Relaxed surfaces of GeSn3S8 (P2/m)

Miller indices refer to the conventional cell with roughly a = 6.2 Å, b = 7.2 Å, c = 6.0 Å, beta = 90.1°. A slab's termination, or an adsorbate's site, needn't be the most stable one. Unless it was free, the lattice is the bulk crystal's, which may come from another functional.

A (001) slab (2 Ge, 16 S and 6 Sn atoms), relaxed in r2SCAN+rVV10:
24
Lattice="6.2326 0 0 0 7.2043 0 0 0 23.2037" pbc="T T F"
S 4.147 3.602 7.14
S 4.283 0 7.185
S 1.008 1.71 7.185
S 1.008 5.494 7.185
Ge 0.013 0 8.616
Sn 3.13 1.778 8.618
Sn 0.013 3.602 8.616
Sn 3.13 5.427 8.618
S 1.982 0 10.049
S 5.253 1.712 10.048
S 5.253 5.492 10.048
S 2.106 3.602 10.096
S 4.167 3.602 13.108
S 4.291 0 13.154
S 1.02 1.712 13.156
S 1.02 5.492 13.156
Ge 0.028 0 14.588
Sn 3.143 1.778 14.586
Sn 0.028 3.602 14.588
Sn 3.143 5.427 14.586
S 1.99 0 16.019
S 5.265 1.71 16.019
S 5.265 5.494 16.019
S 2.127 3.602 16.064

A (001) slab (3 Ge, 24 S and 9 Sn atoms), relaxed in r2SCAN+rVV10 with the first 12 atoms held:
36
Lattice="6.2326 0 0 0 7.2043 0 0 0 29.1692" pbc="T T F"
S 4.164 3.602 13.105
S 4.29 0 13.151
S 1.02 1.711 13.154
S 1.02 5.493 13.154
Ge 0.027 0 14.585
Sn 3.143 1.777 14.585
Sn 0.027 3.602 14.585
Sn 3.143 5.427 14.585
S 1.996 0 16.018
S 5.266 1.711 16.015
S 5.266 5.493 16.015
S 2.123 3.602 16.064
S 4.147 3.602 7.14
S 4.283 0 7.185
S 1.008 1.71 7.185
S 1.008 5.494 7.185
Ge 0.013 0 8.616
Sn 3.13 1.778 8.618
Sn 0.013 3.602 8.616
Sn 3.13 5.427 8.618
S 1.982 0 10.049
S 5.253 1.712 10.048
S 5.253 5.492 10.048
S 2.106 3.602 10.096
S 4.305 0 19.12
S 1.034 1.712 19.122
S 4.181 3.602 19.073
S 1.034 5.492 19.122
Ge 0.041 0 20.554
Sn 3.156 1.778 20.551
Sn 0.042 3.602 20.553
Sn 3.156 5.427 20.551
S 2.003 0 21.984
S 5.279 1.71 21.984
S 2.14 3.602 22.029
S 5.279 5.494 21.984
